Relaxed structures: F-43m GaSb(100) on Pm-3m SrTiO3(100)

4 cells of GaSb(100) on 5 of SrTiO3(100), with [01-1] along [012]; the film is strained by +1.0% and +1.0% in the plane and −0.9% along its normal. The learned potential PET-MAD placed the film on the substrate, for up to three pairs of terminations. DFT then relaxed up to 6 Å on each side of the interface, with the rest of the substrate held and the rest of the film rigid, and the same atoms of each slab alone.

The strained slab of F-43m GaSb(100) alone (32 Ga and 32 Sb atoms), relaxed in r2SCAN+rVV10:
64
Lattice="3.902 7.804 0 -7.804 3.902 0 0 0 35.84" pbc="T T F"
Ga -4.867 4.837 7.067
Ga 0.986 6.788 7.064
Sb 0.673 2.067 7.161
Sb -2.602 3.705 7.161
Sb -1.278 7.92 7.159
Sb -4.554 9.559 7.159
Ga -1.94 5.814 8.792
Ga -5.842 7.765 8.791
Ga 0.01 9.714 8.791
Ga -3.892 11.665 8.792
Sb 0.013 4.843 10.342
Sb -3.894 6.783 10.342
Sb 1.959 8.734 10.342
Sb -1.938 10.696 10.342
Ga -0.965 2.886 11.862
Ga -4.867 4.837 11.862
Ga 0.986 6.788 11.862
Ga -2.916 8.739 11.862
Sb -2.916 3.862 13.376
Sb -6.817 5.813 13.376
Sb -0.965 7.764 13.376
Sb -4.867 9.715 13.376
Ga -1.94 5.813 14.891
Ga -5.842 7.764 14.891
Ga 0.011 9.715 14.891
Ga -3.891 11.666 14.891
Sb 0.011 4.837 16.405
Sb -3.891 6.788 16.405
Sb 1.962 8.739 16.405
Sb -1.94 10.69 16.405
Ga -0.965 2.886 17.919
Ga -4.867 4.837 17.919
Ga 0.986 6.788 17.919
Ga -2.916 8.739 17.919
Sb -2.916 3.862 19.434
Sb -6.817 5.813 19.434
Sb -0.965 7.764 19.434
Sb -4.867 9.715 19.434
Ga -1.94 5.813 20.948
Ga -5.842 7.764 20.948
Ga 0.011 9.715 20.948
Ga -3.891 11.666 20.948
Sb 0.011 4.837 22.463
Sb -3.891 6.788 22.463
Sb 1.962 8.739 22.463
Sb -1.94 10.69 22.463
Ga -0.965 2.886 23.977
Ga -4.867 4.837 23.977
Ga 0.986 6.788 23.977
Ga -2.916 8.739 23.977
Sb -2.911 3.857 25.481
Sb -6.822 5.818 25.48
Sb -0.969 7.769 25.48
Sb -4.862 9.71 25.481
Ga -1.941 5.813 27.04
Ga -5.843 7.762 27.043
Ga 0.01 9.713 27.043
Ga -3.892 11.666 27.04
Sb -5.698 3.176 28.635
Sb 0.155 5.127 28.635
Sb -4.03 6.513 28.634
Sb 1.823 8.464 28.634
Ga -0.956 2.892 28.729
Ga -2.907 8.745 28.729

The interface (32 Ga, 75 O, 32 Sb, 25 Sr and 25 Ti atoms), relaxed in r2SCAN+rVV10:
189
Lattice="3.902 7.804 0 -7.804 3.902 0 0 0 56" pbc="T T F"
O -3.856 1.98 6.943
O 0.046 1.979 6.943
O -5.815 3.937 6.937
O -1.913 3.937 6.937
O -3.856 5.881 6.943
O 0.046 5.881 6.943
O -5.815 7.839 6.937
O -1.913 7.839 6.937
O 1.989 7.839 6.937
O -3.856 9.783 6.943
Ti -2.012 1.904 7.031
Ti -5.914 5.806 7.031
Ti -2.012 5.806 7.031
Ti 1.89 5.806 7.031
Ti -2.012 9.708 7.031
Sr -3.937 3.886 8.771
Sr -0.035 3.886 8.771
Sr -3.937 7.787 8.771
Sr -0.035 7.787 8.771
Sr 3.867 7.787 8.771
O -1.932 1.957 8.872
O -5.834 5.859 8.872
O -1.932 5.859 8.872
O 1.97 5.859 8.872
O -1.932 9.761 8.872
Ti -1.994 1.948 10.839
O -3.88 1.952 10.822
O 0.022 1.952 10.822
O -5.825 3.902 10.823
O -1.923 3.902 10.823
Ti -5.896 5.85 10.839
Ti -1.994 5.85 10.839
Ti 1.908 5.85 10.839
O -3.88 5.854 10.822
O 0.022 5.854 10.822
O -5.825 7.804 10.823
O -1.923 7.804 10.823
O 1.979 7.804 10.823
O -3.88 9.756 10.822
Ti -1.994 9.752 10.839
Sr 0 0 12.761
O -1.951 1.951 12.761
Sr -3.902 3.902 12.761
Sr 0 3.902 12.761
O -5.853 5.853 12.761
O -1.951 5.853 12.761
O 1.951 5.853 12.761
Sr -3.902 7.804 12.761
Sr 0 7.804 12.761
O -1.951 9.755 12.761
O -3.902 1.951 14.712
Ti -1.951 1.951 14.712
O 0 1.951 14.712
O -5.853 3.902 14.712
O -1.951 3.902 14.712
O 1.951 3.902 14.712
Ti -5.853 5.853 14.712
O -3.902 5.853 14.712
Ti -1.951 5.853 14.712
O 0 5.853 14.712
Ti 1.951 5.853 14.712
O -1.951 7.804 14.712
O 1.951 7.804 14.712
O -3.902 9.755 14.712
Ti -1.951 9.755 14.712
Sr 0 0 16.663
O -1.951 1.951 16.663
Sr -3.902 3.902 16.663
Sr 0 3.902 16.663
O -5.853 5.853 16.663
O -1.951 5.853 16.663
O 1.951 5.853 16.663
Sr -3.902 7.804 16.663
Sr 0 7.804 16.663
O -1.951 9.755 16.663
O -3.902 1.951 18.614
Ti -1.951 1.951 18.614
O 0 1.951 18.614
O -5.853 3.902 18.614
O -1.951 3.902 18.614
O 1.951 3.902 18.614
Ti -5.853 5.853 18.614
O -3.902 5.853 18.614
Ti -1.951 5.853 18.614
O 0 5.853 18.614
Ti 1.951 5.853 18.614
O -1.951 7.804 18.614
O 1.951 7.804 18.614
O -3.902 9.755 18.614
Ti -1.951 9.755 18.614
O -1.935 1.905 20.541
Sr -7.766 3.939 20.527
Sr -3.903 3.903 20.537
Sr -0.038 3.866 20.526
O -5.868 5.9 20.542
O -1.906 5.865 20.548
Sr -3.864 7.767 20.527
Sr -0.039 7.842 20.527
O -1.996 9.743 20.548
O 1.951 5.852 20.607
Ti 1.95 5.854 22.445
O 0.001 1.952 22.513
O -5.863 3.912 22.475
O -1.94 3.892 22.474
O -3.902 5.857 22.454
O -1.951 7.804 22.535
O 0 9.752 22.456
Ti -1.958 1.945 22.57
O 1.944 3.942 22.604
Ti -1.956 5.848 22.586
Ti -5.848 5.861 22.572
O 0.029 5.855 22.628
O 1.959 7.765 22.598
O -3.931 9.753 22.631
Ti -1.947 9.762 22.587
Sr -7.743 3.936 24.331
Sr -3.903 3.904 24.31
Sr -0.066 3.87 24.329
Sr -3.877 7.764 24.337
Sr -0.022 7.847 24.337
O -1.974 1.949 24.424
O -2.036 5.79 24.434
O -5.825 5.851 24.425
O -1.866 9.815 24.436
O 1.946 5.861 24.85
Ga 1.934 5.85 26.686
Sb -1.66 2.792 27.696
Sb -6.212 4.993 27.698
Sb -0.28 6.946 27.662
Sb -3.674 8.637 27.671
Ga -3.939 3.888 27.829
Ga -0.988 4.92 29.292
Ga -4.936 6.899 29.269
Ga 0.971 8.686 29.266
Ga -2.975 10.668 29.296
Sb 0.931 3.914 30.833
Sb -2.988 5.851 30.809
Sb 2.906 7.77 30.834
Sb -0.975 9.734 30.809
Ga -0.032 1.94 32.339
Ga -3.934 3.891 32.339
Ga 1.919 5.842 32.339
Ga -1.983 7.793 32.339
Sb -1.983 2.915 33.854
Sb -5.885 4.866 33.854
Sb -0.032 6.817 33.854
Sb -3.934 8.768 33.854
Ga -1.007 4.866 35.368
Ga -4.909 6.817 35.368
Ga 0.944 8.768 35.368
Ga -2.958 10.719 35.368
Sb 0.944 3.891 36.883
Sb -2.958 5.842 36.883
Sb 2.895 7.793 36.883
Sb -1.007 9.744 36.883
Ga -0.032 1.94 38.397
Ga -3.934 3.891 38.397
Ga 1.919 5.842 38.397
Ga -1.983 7.793 38.397
Sb -1.983 2.915 39.912
Sb -5.885 4.866 39.912
Sb -0.032 6.817 39.912
Sb -3.934 8.768 39.912
Ga -1.007 4.866 41.426
Ga -4.909 6.817 41.426
Ga 0.944 8.768 41.426
Ga -2.958 10.719 41.426
Sb 0.944 3.891 42.941
Sb -2.958 5.842 42.941
Sb 2.895 7.793 42.941
Sb -1.007 9.744 42.941
Ga -0.032 1.94 44.455
Ga -3.934 3.891 44.455
Ga 1.919 5.842 44.455
Ga -1.983 7.793 44.455
Sb -1.978 2.91 45.959
Sb -5.889 4.872 45.957
Sb -0.036 6.822 45.957
Sb -3.929 8.763 45.959
Ga -1.008 4.866 47.517
Ga -4.91 6.815 47.521
Ga 0.943 8.766 47.521
Ga -2.959 10.719 47.517
Sb 1.088 4.18 49.112
Sb -3.097 5.567 49.112
Sb 2.756 7.518 49.112
Sb -0.863 10.033 49.112
Ga -0.023 1.946 49.206
Ga -1.974 7.799 49.206

The interface (32 Ga, 75 O, 32 Sb, 25 Sr and 25 Ti atoms), relaxed in r2SCAN+rVV10:
189
Lattice="3.902 7.804 0 -7.804 3.902 0 0 0 60.48" pbc="T T F"
O -3.856 1.98 7.644
O 0.046 1.979 7.644
O -5.815 3.937 7.637
O -1.913 3.937 7.637
O -3.856 5.881 7.644
O 0.046 5.881 7.644
O -5.815 7.839 7.637
O -1.913 7.839 7.637
O 1.989 7.839 7.637
O -3.856 9.783 7.644
Ti -2.012 1.904 7.731
Ti -5.914 5.806 7.731
Ti -2.012 5.806 7.731
Ti 1.89 5.806 7.731
Ti -2.012 9.708 7.731
Sr -3.937 3.886 9.471
Sr -0.035 3.886 9.471
Sr -3.937 7.787 9.471
Sr -0.035 7.787 9.471
Sr 3.867 7.787 9.471
O -1.932 1.957 9.572
O -5.834 5.859 9.572
O -1.932 5.859 9.572
O 1.97 5.859 9.572
O -1.932 9.761 9.572
Ti -1.994 1.948 11.54
O -3.88 1.952 11.522
O 0.022 1.952 11.522
O -5.825 3.902 11.523
O -1.923 3.902 11.523
Ti -5.896 5.85 11.54
Ti -1.994 5.85 11.54
Ti 1.908 5.85 11.54
O -3.88 5.854 11.522
O 0.022 5.854 11.522
O -5.825 7.804 11.523
O -1.923 7.804 11.523
O 1.979 7.804 11.523
O -3.88 9.756 11.522
Ti -1.994 9.752 11.54
Sr 0 0 13.461
O -1.951 1.951 13.461
Sr -3.902 3.902 13.461
Sr 0 3.902 13.461
O -5.853 5.853 13.461
O -1.951 5.853 13.461
O 1.951 5.853 13.461
Sr -3.902 7.804 13.461
Sr 0 7.804 13.461
O -1.951 9.755 13.461
O -3.902 1.951 15.412
Ti -1.951 1.951 15.412
O 0 1.951 15.412
O -5.853 3.902 15.412
O -1.951 3.902 15.412
O 1.951 3.902 15.412
Ti -5.853 5.853 15.412
O -3.902 5.853 15.412
Ti -1.951 5.853 15.412
O 0 5.853 15.412
Ti 1.951 5.853 15.412
O -1.951 7.804 15.412
O 1.951 7.804 15.412
O -3.902 9.755 15.412
Ti -1.951 9.755 15.412
Sr 0 0 17.363
O -1.951 1.951 17.363
Sr -3.902 3.902 17.363
Sr 0 3.902 17.363
O -5.853 5.853 17.363
O -1.951 5.853 17.363
O 1.951 5.853 17.363
Sr -3.902 7.804 17.363
Sr 0 7.804 17.363
O -1.951 9.755 17.363
O -3.902 1.951 19.314
Ti -1.951 1.951 19.314
O 0 1.951 19.314
O -5.853 3.902 19.314
O -1.951 3.902 19.314
O 1.951 3.902 19.314
Ti -5.853 5.853 19.314
O -3.902 5.853 19.314
Ti -1.951 5.853 19.314
O 0 5.853 19.314
Ti 1.951 5.853 19.314
O -1.951 7.804 19.314
O 1.951 7.804 19.314
O -3.902 9.755 19.314
Ti -1.951 9.755 19.314
O -1.95 1.952 21.238
Sr -7.787 3.923 21.229
Sr -3.917 3.88 21.229
Sr -0.004 3.867 21.229
O -5.83 5.874 21.239
Sr -3.9 7.803 21.231
Sr 0.003 7.838 21.229
O -1.974 9.735 21.238
O -1.936 5.85 21.287
O 1.94 5.85 21.286
O 0.003 1.964 23.164
O -5.853 3.901 23.16
O -3.887 5.848 23.245
Ti -1.951 5.848 23.21
Ti 1.954 5.856 23.201
O -5.835 7.814 23.224
O -1.964 7.793 23.215
O 1.957 7.779 23.247
O -0.001 9.742 23.163
O -3.914 9.756 23.247
Ti -1.951 1.95 23.286
O -1.955 3.922 23.26
O 0.004 5.85 23.271
Ti -5.844 5.864 23.258
Ti -1.959 9.741 23.258
Sr -3.991 3.846 24.981
Sr 0.035 3.853 25.031
Sr -7.721 3.957 24.983
Sr -0.028 7.846 25.031
O -1.951 1.937 25.117
O -5.898 5.834 25.124
Sr -3.897 7.799 25.085
O -1.903 9.77 25.124
O 1.944 5.746 25.265
O -1.935 5.973 25.254
Sb -2.101 5.097 27.288
Sb 2.103 6.573 27.294
Ga -3.333 3.893 29.506
Ga 2.224 5.289 29.5
Ga -2.092 6.332 29.513
Ga 3.444 7.702 29.502
Sb -1.897 1.895 30.619
Sb -5.798 3.848 30.617
Sb -3.845 7.756 30.839
Sb 0.063 5.795 30.916
Ga -0.939 3.765 32.291
Ga -4.891 5.759 32.281
Ga 1.045 7.832 32.292
Ga -2.804 9.747 32.286
Sb 1.03 2.873 33.813
Sb -2.872 4.824 33.813
Sb 2.981 6.775 33.813
Sb -0.921 8.726 33.813
Ga 0.054 0.922 35.328
Ga -3.848 2.873 35.328
Ga 2.005 4.824 35.328
Ga -1.897 6.775 35.328
Sb -1.897 1.897 36.842
Sb -5.799 3.848 36.842
Sb 0.054 5.799 36.842
Sb -3.848 7.75 36.842
Ga -0.921 3.848 38.357
Ga -4.823 5.799 38.357
Ga 1.03 7.75 38.357
Ga -2.872 9.701 38.357
Sb 1.03 2.873 39.871
Sb -2.872 4.824 39.871
Sb 2.981 6.775 39.871
Sb -0.921 8.726 39.871
Ga 0.054 0.922 41.386
Ga -3.848 2.873 41.386
Ga 2.005 4.824 41.386
Ga -1.897 6.775 41.386
Sb -1.897 1.897 42.9
Sb -5.799 3.848 42.9
Sb 0.054 5.799 42.9
Sb -3.848 7.75 42.9
Ga -0.921 3.848 44.414
Ga -4.823 5.799 44.414
Ga 1.03 7.75 44.414
Ga -2.872 9.701 44.414
Sb 1.03 2.873 45.929
Sb -2.872 4.824 45.929
Sb 2.981 6.775 45.929
Sb -0.921 8.726 45.929
Ga -3.838 2.891 47.445
Ga 2.015 4.843 47.445
Ga 0.045 0.901 47.453
Ga -1.906 6.754 47.453
Sb -1.891 1.917 48.988
Sb -5.786 3.863 48.987
Sb 0.067 5.814 48.987
Sb -3.842 7.769 48.988
Ga -0.394 3.607 50.39
Ga -5.331 6.076 50.387
Ga 0.522 8.027 50.387
Ga -2.345 9.46 50.39
Sb 0.988 2.786 52.368
Sb -0.963 8.639 52.368

The strained slab of F-43m GaSb(100) alone (32 Ga and 32 Sb atoms), relaxed in r2SCAN+rVV10:
64
Lattice="3.902 7.804 0 -7.804 3.902 0 0 0 38.4" pbc="T T F"
Sb -4.213 10.347 6.758
Sb -3.44 5.081 6.867
Ga -0.074 0.312 8.646
Ga 2.397 5.249 8.645
Ga -3.504 3.287 8.655
Ga -2.044 6.207 8.656
Sb -1.773 1.824 10.056
Sb -5.689 3.76 10.092
Sb 0.168 5.704 10.055
Sb -3.733 7.672 10.093
Ga -0.789 3.757 11.62
Ga -4.718 5.719 11.61
Ga 1.119 7.68 11.603
Ga -2.761 9.619 11.619
Sb 1.14 2.791 13.139
Sb -2.762 4.742 13.139
Sb 3.091 6.693 13.139
Sb -0.811 8.644 13.139
Ga 0.165 0.84 14.653
Ga -3.737 2.791 14.653
Ga 2.116 4.742 14.653
Ga -1.786 6.693 14.653
Sb -1.786 1.816 16.168
Sb -5.688 3.767 16.168
Sb 0.165 5.718 16.168
Sb -3.737 7.669 16.168
Ga -0.811 3.767 17.682
Ga -4.713 5.718 17.682
Ga 1.14 7.669 17.682
Ga -2.762 9.62 17.682
Sb 1.14 2.791 19.197
Sb -2.762 4.742 19.197
Sb 3.091 6.693 19.197
Sb -0.811 8.644 19.197
Ga 0.165 0.84 20.711
Ga -3.737 2.791 20.711
Ga 2.116 4.742 20.711
Ga -1.786 6.693 20.711
Sb -1.786 1.816 22.226
Sb -5.688 3.767 22.226
Sb 0.165 5.718 22.226
Sb -3.737 7.669 22.226
Ga -0.811 3.767 23.74
Ga -4.713 5.718 23.74
Ga 1.14 7.669 23.74
Ga -2.762 9.62 23.74
Sb 1.14 2.791 25.255
Sb -2.762 4.742 25.255
Sb 3.091 6.693 25.255
Sb -0.811 8.644 25.255
Ga 0.156 0.82 26.779
Ga -3.727 2.81 26.771
Ga 2.126 4.761 26.771
Ga -1.795 6.673 26.779
Sb -1.78 1.835 28.313
Sb -5.676 3.782 28.313
Sb 0.177 5.733 28.313
Sb -3.731 7.688 28.313
Ga -0.284 3.526 29.716
Ga -5.22 5.995 29.712
Ga 0.633 7.946 29.712
Ga -2.235 9.379 29.716
Sb 1.099 2.705 31.693
Sb -0.852 8.558 31.693
